Relaxed structures: P63mc GaN(11-20) on P2/c YTaO4(001)

1 cell of GaN(11-20) on 1 of YTaO4(001), with [0001] along [100]; the film is strained by −1.4% and −1.5% in the plane and +1.0% along its normal. The learned potential PET-MAD placed the film on the substrate, for up to three pairs of terminations. DFT then relaxed up to 6 Å on each side of the interface, with the rest of the substrate held and the rest of the film rigid, and the same atoms of each slab alone.

The interface (24 Ga, 24 N, 28 O, 7 Ta and 7 Y atoms), relaxed in r2SCAN+rVV10:
90
Lattice="5.1082 0 0 0 5.4317 0 0 0 50.4" pbc="T T F"
O 0.202 2.719 6.829
O 3.307 0.319 7
Ta 4.409 1.507 7.876
Y 1.83 4.14 7.918
O 0.621 0.375 8.627
O 3.093 2.471 8.968
O 0.446 2.992 9.439
O 3.041 5.033 9.693
Y 1.645 1.291 10.519
Ta 4.214 3.819 10.53
O 0.248 5.043 11.337
O 2.868 3.033 11.744
O 0.135 2.419 11.955
O 2.726 0.444 12.371
Ta 3.907 1.658 13.164
Y 1.353 4.16 13.164
O 5.089 0.444 13.957
O 2.576 2.378 14.439
O 4.938 3.053 14.518
O 2.425 4.988 15
Y 1.053 1.271 15.793
Ta 3.607 3.774 15.793
O 4.788 4.988 16.586
O 4.637 2.378 17.147
O 2.275 3.053 17.068
O 2.124 0.444 17.63
Ta 3.306 1.658 18.422
Y 0.752 4.16 18.422
O 4.488 0.444 19.215
O 1.95 2.328 19.681
O 4.301 3.085 19.748
O 1.772 4.913 20.331
Y 0.449 1.145 21.111
Ta 2.984 3.668 21.057
O 4.118 4.904 21.966
O 1.571 2.813 22.228
O 3.922 2.292 22.284
O 1.549 0.324 23.093
Y 0.162 3.885 23.6
Ta 2.683 1.68 23.794
O 4.505 1.662 24.507
O 2.19 3.349 24.566
N 2.17 0.829 25.754
N 4.727 4.428 25.83
Ga 0.239 0.793 25.929
Ga 2.831 4.46 25.965
Ga 2.789 1.705 27.411
Ga 0.228 3.53 27.427
N 4.722 1.706 27.488
N 2.161 3.525 27.488
N 2.171 0.808 29.033
Ga 0.235 0.797 29.073
Ga 2.791 4.41 29.083
N 4.724 4.403 29.059
Ga 2.786 1.687 30.656
N 4.72 1.683 30.67
Ga 0.232 3.508 30.661
N 2.165 3.513 30.67
Ga 0.234 0.791 32.265
N 2.169 0.799 32.266
Ga 2.787 4.402 32.266
N 4.723 4.395 32.265
Ga 2.787 1.686 33.874
N 4.723 1.679 33.873
Ga 0.234 3.507 33.873
N 2.169 3.514 33.874
Ga 0.234 0.791 35.481
N 2.169 0.799 35.482
Ga 2.787 4.402 35.482
N 4.723 4.395 35.481
Ga 2.787 1.686 37.09
N 4.723 1.679 37.089
Ga 0.234 3.507 37.089
N 2.169 3.514 37.09
Ga 0.234 0.791 38.696
N 2.169 0.799 38.697
Ga 2.787 4.402 38.697
N 4.723 4.395 38.696
Ga 2.795 1.693 40.281
N 4.732 1.669 40.308
Ga 0.24 3.5 40.281
N 2.178 3.523 40.308
Ga 0.236 0.772 41.948
N 2.169 0.801 41.907
Ga 2.789 4.42 41.947
N 4.722 4.392 41.906
Ga 2.914 1.868 43.303
Ga 0.359 3.323 43.301
N 4.715 1.646 43.534
N 2.161 3.545 43.534

The strained slab of P63mc GaN(11-20) alone (24 Ga and 24 N atoms), relaxed in r2SCAN+rVV10:
48
Lattice="5.1082 0 0 0 5.4317 0 0 0 30.72" pbc="T T F"
N 2.121 0.678 6.508
N 4.675 4.225 6.508
Ga 0.316 0.472 6.724
Ga 2.87 4.43 6.725
N 4.677 1.534 8.132
Ga 2.746 1.556 8.091
Ga 0.192 3.346 8.09
N 2.123 3.368 8.132
N 2.133 0.662 9.735
N 4.687 4.24 9.735
Ga 0.198 0.638 9.754
Ga 2.752 4.264 9.755
Ga 2.747 1.541 11.34
N 4.681 1.534 11.344
Ga 0.193 3.361 11.339
N 2.127 3.368 11.345
Ga 0.194 0.646 12.945
N 2.129 0.653 12.946
N 4.683 4.249 12.945
Ga 2.747 4.257 12.946
Ga 2.747 1.541 14.554
N 4.683 1.533 14.553
Ga 0.194 3.361 14.553
N 2.129 3.369 14.554
Ga 0.194 0.646 16.161
N 2.129 0.653 16.162
N 4.683 4.249 16.161
Ga 2.747 4.257 16.162
Ga 2.747 1.541 17.769
N 4.683 1.533 17.768
Ga 0.194 3.361 17.768
N 2.129 3.369 17.77
Ga 0.194 0.646 19.376
N 2.129 0.653 19.377
N 4.683 4.249 19.376
Ga 2.747 4.257 19.377
Ga 2.755 1.547 20.961
N 4.692 1.523 20.987
Ga 0.2 3.355 20.96
N 2.138 3.378 20.988
Ga 0.196 0.627 22.628
N 2.129 0.655 22.586
N 4.682 4.246 22.586
Ga 2.749 4.275 22.627
Ga 2.874 1.722 23.982
Ga 0.319 3.177 23.98
N 4.675 1.501 24.213
N 2.121 3.399 24.214
